Relaxed structures: amorphous La50Ti26Nb24 oxide

A learned potential made each cell by melting and quenching, and DFT then relaxed it at 0 K.

A cell of the glass, with its volume free (La18Nb8O65Ti9), relaxed in r2SCAN+rVV10:
100
Lattice="11.3412 0 0 0 11.3412 0 0 0 11.3412" pbc="T T T"
Ti 2.514 8.311 0.072
O 3.595 3.872 0.263
O 0.968 7.429 0.332
La 1.449 5.141 0.378
La 8.994 3.466 0.56
O 8.749 9.75 0.633
O 8.055 7.042 0.933
O 6.34 9.112 1.103
O 3.722 0.553 1.178
O 1.846 9.984 1.217
O 10.815 4.639 1.38
La 10.928 8.957 1.365
O 3.841 8.798 1.491
O 10.704 11.24 1.77
O 5.607 6.391 1.986
O 1.042 1.881 2.233
Nb 7.818 9.669 2.246
La 3.292 2.768 2.305
O 7.436 4.478 2.254
Nb 3.426 10.554 2.429
Ti 7.655 6.379 2.529
O 7.401 0.132 2.611
O 9.491 2.354 2.587
Ti 5.11 7.996 2.589
O 2.065 4.782 2.846
Nb 10.773 1.195 3.069
O 6.985 8.08 3.296
O 9.347 9.149 3.258
O 9.327 6.446 3.419
O 0.426 8.013 3.413
O 5.148 9.976 3.384
O 4.601 1.054 3.586
La 11.011 4.527 3.599
O 4.978 3.635 3.886
O 2.301 10.755 3.888
Ti 6.97 4.017 4.016
O 4.034 7.508 3.969
Nb 6.325 0.195 4.236
O 6.663 5.691 4.542
Ti 10.297 7.676 4.46
O 11.223 2.49 4.724
O 8.652 3.934 4.711
O 10.128 0.229 4.771
O 6.765 1.992 4.795
O 2.778 2.553 4.753
La 3.432 5.214 4.808
La 2.117 8.62 5.14
O 7.489 10.372 5.17
Nb 4.467 2.09 5.381
O 0.029 6.283 5.383
La 6.441 7.991 5.635
O 8.892 8.183 5.735
O 11.158 9.196 5.712
Ti 9.478 10.033 5.785
O 5.223 0.265 5.922
La 1.223 0.998 5.918
La 9.202 2.397 6.198
O 4.717 6.358 6.417
O 4.373 9.086 6.405
O 4.828 3.647 6.465
O 2.05 4.612 6.844
O 3.364 1.373 6.929
Ti 0.727 5.826 7.045
O 2.111 10.319 6.973
O 1.981 7.331 7.113
Ti 3.948 10.721 7.151
Nb 5.85 5.127 7.374
O 7.387 3.979 7.497
O 10.548 4.307 7.451
O 6.957 6.667 7.549
O 9.588 10.542 7.481
O 0.144 1.751 7.783
O 11.174 6.767 8.398
La 0.347 9.041 8.368
O 8.864 2.112 8.525
La 4.007 7.73 8.524
La 9.005 5.949 8.582
La 3.275 3.063 8.672
O 4.553 10.263 8.735
O 4.746 5.158 8.867
O 5.554 2.191 8.953
Nb 10.938 3.111 9.051
Ti 7.233 2.802 9.259
O 1.243 3.734 9.692
O 8.899 8.068 9.739
La 9.142 0.019 9.795
O 2.389 8.981 9.764
O 3.025 1.172 9.916
O 7.028 10.166 9.936
O 9.961 4.457 10.035
O 6.005 7.444 10.077
O 7.272 4.355 10.236
O 11.181 10.326 10.268
La 5.193 0.398 10.456
O 10.597 1.897 10.586
O 7.468 1.654 10.722
Nb 7.379 8.503 10.714
O 3.399 6.784 10.913
La 1.243 0.616 11.253
La 5.346 5.356 11.262

A cell of the glass, with its volume free (La17Nb9O66Ti9), relaxed in r2SCAN+rVV10:
101
Lattice="11.2987 0 0 0 11.2987 0 0 0 11.2987" pbc="T T T"
O 1.717 2.906 0.068
O 3.821 10.963 0.224
O 3.96 4.542 0.344
Nb 9.422 7.634 0.306
La 11.108 1.675 0.57
Nb 6.321 8.721 0.593
O 5.98 1.112 0.778
Ti 4.967 3.13 0.805
O 10.747 8.928 0.987
La 0.938 4.977 1.099
O 5.69 7.021 1.09
La 2.479 9.095 1.131
O 8.081 9.231 1.074
O 9.588 0.09 1.633
La 8.061 4.283 1.67
O 1.32 7.109 1.68
Ti 4.524 0.484 1.831
O 3.739 2.073 1.789
O 9.193 6.58 1.824
O 0.98 11.08 1.769
O 10.312 3.699 1.891
O 5.619 9.783 1.915
O 5.791 3.711 2.308
Nb 10.722 9.984 2.58
O 1.046 2.314 2.915
O 3.214 10.767 2.864
La 7.65 11.198 2.967
O 8.134 2.349 3.225
O 2.146 5.188 3.2
La 4.917 5.911 3.196
O 3.344 7.807 3.157
O 0.648 8.791 3.447
Ti 1.573 0.563 3.451
O 5.432 0.636 3.534
O 7.22 5.553 3.511
Ti 1.781 7.131 3.504
O 9.229 9.494 3.712
O 11.079 0.231 3.993
Ti 2.404 3.363 3.989
La 10.238 2.743 4.13
La 8.807 7.036 4.205
O 2.956 1.578 4.28
O 4.109 3.984 4.537
La 6.202 2.704 4.584
Nb 4.047 11.057 4.74
O 10.634 5.677 4.937
O 2.213 10.771 5.202
O 7.78 0.23 5.346
O 1.445 3.58 5.42
O 4.979 9.56 5.391
O 4.712 6.674 5.528
O 1.707 6.982 5.517
O 8.854 3.635 5.908
O 4.653 0.907 6.086
La 9.977 10.588 6.082
O 7.874 6.356 6.213
O 10.164 8.062 6.259
Nb 0.068 6.572 6.373
O 6.02 3.989 6.546
O 11.171 1.259 6.552
Ti 4.656 8.072 6.647
La 3.4 4.911 6.662
Nb 7.632 4.691 7.052
La 6.431 10.908 7.178
La 2.09 0.397 7.366
La 10.802 3.205 7.548
O 1.043 5.199 7.503
O 6.17 8.488 7.499
O 3.23 9.224 7.516
O 0.381 10.13 7.743
O 10.069 5.919 7.941
O 8.485 10.27 7.999
O 3.894 6.87 8.074
La 8.36 7.719 8.193
O 1.934 2.566 8.438
O 8.413 3.323 8.427
O 4.237 0.04 8.632
O 7.104 5.643 8.633
O 0.935 7.565 8.687
O 4.133 4.294 8.818
Nb 2.707 8.164 8.974
O 6.75 1.086 9.333
Ti 0.165 5.649 9.29
Ti 0.089 9.73 9.437
O 11.012 3.988 9.756
Ti 7.543 2.707 9.862
Nb 2.703 3.512 9.855
O 9.8 8.824 9.874
O 10.84 0.055 10.077
O 1.932 5.326 10.089
La 5.26 5.936 10.074
O 1.815 9.618 10.09
Nb 4.975 0.427 10.221
O 4.219 2.187 10.377
O 6.165 9.951 10.391
La 8.531 10.916 10.413
O 3.782 7.952 10.547
O 7.725 7.389 10.684
O 10.645 6.409 10.844
O 8.797 2.06 10.919
O 6.561 3.833 10.981

A cell of the glass, with its volume free (La18Nb8O65Ti9), relaxed in r2SCAN+rVV10:
100
Lattice="11.2741 0 0 0 11.2741 0 0 0 11.2741" pbc="T T T"
O 9.895 9.526 0.148
O 2.884 6.963 0.231
La 0.485 8.018 0.212
O 5.606 5.824 0.364
Nb 2.532 5.12 0.75
O 2.307 9.597 0.801
Ti 3.817 8.553 1.018
O 8.287 4.458 1.102
Nb 3.011 0.231 1.189
O 7.407 10.219 1.258
O 6.987 1.906 1.51
Nb 8.272 8.598 1.503
O 4.607 10.363 1.539
O 10.205 1.646 1.607
La 5.499 3.8 1.598
O 4.143 1.65 1.718
O 1.025 6.227 1.902
O 9.749 7.213 2.053
Ti 8.647 2.297 2.228
O 3.172 4.391 2.337
O 6.963 7.648 2.336
O 0.509 8.855 2.646
O 1.876 0.323 2.658
O 3.752 8.089 2.744
Ti 0.117 7.132 3.098
La 10.641 11.052 3.109
La 6.058 0.261 3.273
La 8.199 5.662 3.331
O 9.019 9.364 3.287
O 8.438 1.039 3.517
O 0.76 3.108 3.487
O 9.219 3.523 3.61
O 5.8 5.207 3.565
La 2.993 2.338 3.874
O 5.633 2.585 4.212
La 5.466 7.595 4.29
O 10.437 5.779 4.381
La 2.403 9.629 4.382
O 6.602 9.604 4.446
O 3.989 0.163 4.571
Nb 10.921 3.777 4.695
O 1.159 7.283 4.751
O 7.785 7.309 4.998
Ti 8.297 9.166 4.988
O 0.515 10.724 5.029
Ti 5.563 4.218 5.297
O 7.49 4.56 5.519
O 3.576 3.891 5.631
La 7.953 2.238 5.685
O 10.36 2.349 5.764
O 10.021 8.437 5.883
O 8.859 10.759 5.89
O 1.985 1.784 6.038
O 0.82 4.537 6.096
O 5.25 5.951 6.124
La 2.836 6.154 6.116
Nb 10.902 6.905 6.1
O 3.718 8.423 6.076
O 6.634 0.416 6.249
La 4.515 0.926 6.79
La 11.054 0.337 6.953
O 5.875 3.21 6.971
O 7.282 8.834 7.072
O 9.765 5.81 7.175
La 7.418 6.325 7.168
Nb 2.113 3.141 7.309
O 0.905 7.052 7.453
Nb 7.582 10.567 7.578
O 2.392 10.994 7.841
O 8.474 1.502 7.949
O 2.64 4.922 8.109
O 9.566 10.186 8.227
O 3.489 2.417 8.33
O 5.61 10.659 8.315
O 0.626 2.788 8.412
La 4.237 8.801 8.398
La 0.146 5.199 8.82
O 5.381 6.825 8.813
La 4.943 4.226 8.971
Ti 8.21 2.429 9.471
O 0.069 0.096 9.612
O 7.404 5.456 9.563
O 1.837 8.98 9.577
O 7.678 10.348 9.638
Nb 1.975 10.818 9.618
O 6.466 2.454 9.936
O 9.451 3.81 9.85
Ti 9.488 10.643 10.008
O 3.759 11.023 10.328
O 8.999 1.163 10.539
O 10.31 6.318 10.486
Ti 6.196 6.997 10.54
La 6.06 0.098 10.877
La 11.235 2.303 10.896
Ti 8.715 5.455 10.866
O 5.179 8.55 10.893
O 3.787 4.117 11.049
O 1.059 4.405 11.094
O 1.846 1.024 11.169
O 7.962 7.371 11.179

A cell of the glass, with its volume free (La17Nb9O66Ti9), relaxed in r2SCAN+rVV10:
101
Lattice="11.3069 0 0 0 11.3069 0 0 0 11.3069" pbc="T T T"
La 0.729 2.399 0.147
O 3.836 7.092 0.123
Nb 0.112 6.218 0.159
Nb 3.459 5.303 0.406
O 1.547 4.746 0.748
O 4.938 4.471 1.047
O 5.459 9.315 1.161
Nb 5.196 11.088 1.21
O 0.861 7.589 1.33
O 3.263 10.677 1.365
La 8.365 5.495 1.503
O 9.798 0.815 1.692
O 7.201 11.269 1.761
O 8.116 3.019 1.859
O 9.566 9.301 1.871
O 1.461 1.396 2.337
O 10.707 5.692 2.288
La 3.565 8.271 2.302
O 3.044 5.852 2.37
Nb 8.805 10.789 2.658
O 4.665 0.753 2.839
O 5.752 7.227 2.826
Ti 1.18 5.37 2.868
Nb 2.797 0.328 3.066
La 4.977 5.079 3.49
La 10.731 1.978 3.555
Ti 7.507 2.939 3.581
O 7.304 4.794 3.554
O 8.414 7.06 3.569
O 0.999 3.784 3.7
La 10.591 7.852 3.691
O 2.381 9.879 3.661
O 5.743 2.866 4.015
Ti 6.882 8.023 3.97
O 10.418 10.878 3.996
O 8.029 9.581 4.061
O 1.162 6.471 4.239
O 7.931 0.833 4.331
O 5.556 9.71 4.515
O 9 3.234 4.772
O 2.845 0.938 4.942
O 3.753 7.442 4.888
Ti 6.857 10.725 5.225
O 3.911 4.742 5.565
O 6.566 7.297 5.624
O 11.25 1.534 5.767
La 8.22 5.456 5.81
O 10.486 8.797 5.839
Ti 10.689 10.559 5.802
La 3.41 9.768 5.867
La 4.508 2.474 5.983
La 0.444 4.224 6.019
O 10.365 6.075 5.982
O 1.128 10.508 6.206
O 6.027 0.638 6.342
Nb 3.401 6.403 6.4
Ti 1.5 1.042 6.728
La 8.369 1.935 6.839
O 7.43 9.624 6.757
O 6.826 3.727 6.852
O 2.209 2.803 7.043
O 1.83 5.612 7.17
O 2.465 8.045 7.169
O 9.561 11.044 7.24
Ti 6.421 8.153 7.407
O 9.934 3.551 7.488
O 3.08 0.228 7.62
La 0.127 7.448 7.635
O 4.966 9.213 7.741
O 4.743 6.583 7.762
O 7.461 6.551 7.964
O 0.697 0.861 8.336
O 4.54 2.809 8.358
Nb 8.528 10.16 8.659
La 5.152 0.394 8.777
O 7.528 0.529 8.752
Ti 2.605 3.29 8.89
La 6.038 4.644 8.87
O 9.79 5.838 8.972
O 9.779 8.617 8.952
O 7.233 8.741 9.144
O 1.239 9.447 9.216
O 0.82 3.743 9.304
Nb 9.925 3.852 9.368
La 3.375 8.149 9.363
Nb 1.905 11.174 9.485
O 8.057 3.467 9.568
Ti 8.465 7.035 9.567
O 3.461 4.737 9.861
O 1.04 6.847 10.008
O 3.617 10.386 9.986
O 2.615 1.884 10.051
O 10.147 2.126 10.207
O 9.07 10.662 10.402
O 7.385 6.089 10.629
O 5.704 0.838 11.038
O 0.899 0.047 11.055
La 8.109 1.457 11.185
La 10.87 9.408 11.156
O 10.309 4.534 11.283
O 9.735 7.175 11.289

A cell of the glass, with its volume free (La18Nb8O65Ti9), relaxed in r2SCAN+rVV10:
100
Lattice="11.3521 0 0 0 11.3521 0 0 0 11.3521" pbc="T T T"
O 1.318 1.429 0.058
Nb 1.523 8.599 0.138
O 9.636 0.69 0.342
O 0.387 7.129 0.505
O 7.36 1.803 0.873
La 9.593 5.581 0.949
O 8.155 8.02 1.167
O 5.603 5.301 1.308
La 9.845 9.837 1.301
O 10.793 3.508 1.362
O 2.975 8.146 1.586
O 3.594 0.53 1.693
Nb 4.026 4.191 1.706
O 2.421 5.339 1.77
O 0.77 9.41 1.896
La 5.662 7.513 2.041
Ti 3.304 9.984 2.024
O 8.178 4.072 2.21
O 5.043 9.753 2.315
La 5.955 0.576 2.381
La 9.308 2.034 2.371
O 5.483 3.012 2.387
O 8.267 11.081 2.604
O 2.903 2.979 2.793
Ti 6.625 4.479 2.975
O 10.62 6.204 3.008
La 1.287 7.307 3.119
Ti 2.813 1.175 3.206
La 0.79 3.803 3.29
O 0.936 1.319 3.394
O 7.19 6.242 3.438
O 4.65 5.203 3.548
O 2.618 10.467 3.667
O 9.66 9.317 4.108
O 3.922 7.783 4.236
O 4.281 1.155 4.272
Ti 8.477 10.748 4.416
O 9.607 0.806 4.558
O 10.157 3.344 4.561
O 2.199 5.286 4.651
La 9.047 6.943 4.716
La 0.374 10.83 4.686
O 6.707 11.193 4.713
O 6.669 3.661 4.788
Nb 3.885 6.091 4.981
O 1.094 8.598 5.244
O 7.039 8.323 5.661
La 5.611 1.506 5.997
O 1.096 2.57 5.983
O 11.165 6.175 6.021
Nb 10.134 2.359 6.137
La 3.466 9.372 6.07
Ti 6.695 4.628 6.329
O 5.193 5.652 6.283
O 2.191 11.242 6.402
O 8.186 5.583 6.566
O 2.769 6.86 6.585
O 8.539 10.553 6.618
O 11.014 0.712 6.734
O 8.307 2.2 6.704
Nb 0.556 7.724 6.914
La 1.581 4.636 7.02
Nb 7.007 9.589 6.951
O 3.541 2.203 7.104
O 5.415 10.663 7.159
Nb 1.747 1.434 7.399
O 10.24 8.37 7.394
O 10.551 3.564 7.532
O 6.215 3.419 7.654
O 1.848 8.791 7.897
O 4.481 8.317 8.19
O 0.807 6.4 8.434
La 9.709 5.651 8.46
Ti 3.126 7.2 8.482
Ti 7.775 2.434 8.551
La 10.214 10.462 8.587
O 7.215 9.05 8.742
O 1.692 3.002 8.786
O 3.354 5.365 8.798
O 0.752 0.562 8.94
O 8.973 1.08 9.213
La 4.288 2.936 9.224
O 3.395 0.628 9.415
O 6.456 1.505 9.535
O 8.506 3.713 9.47
La 4.98 10.122 9.762
O 8.385 6.589 10.197
La 10.854 2.46 10.258
O 2.59 7.526 10.286
Ti 1.901 0.152 10.432
O 10.859 4.823 10.356
O 9.19 9.436 10.46
O 0.542 9.903 10.548
La 1.739 5.288 10.708
Nb 7.687 8.231 10.661
Ti 7.817 0.754 10.895
O 5.833 8.142 11.018
O 3.598 3.714 11.309
O 2.983 10.107 11.337
O 6.829 10.647 11.259

A cell of the glass, with its volume free (La17Nb9O66Ti9), relaxed in r2SCAN+rVV10:
101
Lattice="11.2929 0 0 0 11.2929 0 0 0 11.2929" pbc="T T T"
O 7.466 1.224 0.068
O 4.174 2.598 0.452
O 1.213 1.944 0.621
O 10.772 9.461 0.614
O 6.486 3.992 0.703
La 8.325 5.521 0.862
Nb 0.072 3.504 1.006
Nb 3.074 1.167 1.104
O 9.877 1.887 1.123
Ti 10.981 7.803 1.242
O 8.262 10.345 1.434
Nb 5.254 7.287 1.463
Nb 6.508 11.033 1.452
O 4.058 5.672 1.65
O 1.481 7.399 1.65
O 5.944 9.069 1.679
O 1.35 4.602 1.771
O 4.306 11.2 1.766
O 9.988 4.405 2.057
O 9.421 7.444 2.127
La 10.7 0.016 2.152
O 6.459 1.459 2.402
O 6.639 6.385 2.404
O 1.849 0.382 2.606
La 5.294 3.674 2.582
O 3.194 2.496 2.895
O 0.15 2.429 3.093
La 2.776 9.511 3.117
O 4.265 7.741 3.167
O 0.213 9.23 3.293
La 7.708 8.441 3.388
La 2.352 5.883 3.537
O 6.695 10.644 3.498
Nb 1.755 2.004 4
O 9.182 0.593 4.156
Nb 7.302 1.067 4.18
O 6.977 2.985 4.318
La 10.162 4.225 4.345
O 11.274 6.337 4.342
O 4.979 5.003 4.586
O 1.367 3.895 4.743
O 2.074 7.934 4.763
Nb 0.046 8.164 4.824
O 8.071 5.382 4.865
O 0.769 0.532 5.019
O 9.458 8.438 5.072
O 3.169 10.513 5.376
Ti 6.504 4.628 5.493
O 6.651 8.283 5.466
O 2.811 2.189 5.686
O 6.507 0.619 5.776
Ti 10.312 0.83 5.809
La 4.513 7.4 5.83
O 9.936 2.481 5.948
O 0.39 9.453 6.308
O 2.84 5.628 6.379
Nb 2.179 3.943 6.64
La 8.547 6.869 6.619
Nb 1.855 10.769 6.627
O 6.234 5.912 6.841
O 6.48 3.295 6.885
O 9.165 11.113 6.882
La 4.732 1.639 7.1
La 7.057 9.843 7.113
O 10.935 7.063 7.2
O 0.213 0.6 7.537
O 0.641 3.838 7.653
O 8.967 4.714 7.715
O 4.983 8.445 7.888
O 2.221 9.236 7.87
O 2.835 0.383 7.988
O 3.184 3.191 8.056
Ti 0.594 8.308 8.147
Ti 7.675 3.576 8.241
O 5.627 11.127 8.36
O 7.841 7.958 8.566
Ti 10.012 11.13 8.56
O 8.223 1.97 8.966
O 10.63 9.467 8.971
La 10.791 5.369 9.094
La 5.83 6.675 9.209
O 8.23 10.732 9.275
La 1.475 1.945 9.38
O 5.635 2.159 9.378
O 1.225 7.152 9.376
La 3.922 9.815 9.524
O 6.929 4.54 9.57
Ti 6.735 0.637 9.71
O 10.492 1.016 9.961
O 4.343 4.934 10.09
Ti 5.417 3.596 10.565
O 0.89 4.125 10.552
O 9.645 3.783 10.75
La 8.619 8.835 10.668
O 2.788 0.29 10.761
Ti 9.116 2.023 10.787
O 5.917 10.646 10.871
O 10.241 6.838 11.051
O 4.223 7.725 11.058
La 2.474 5.933 11.189
O 6.902 7.207 11.231
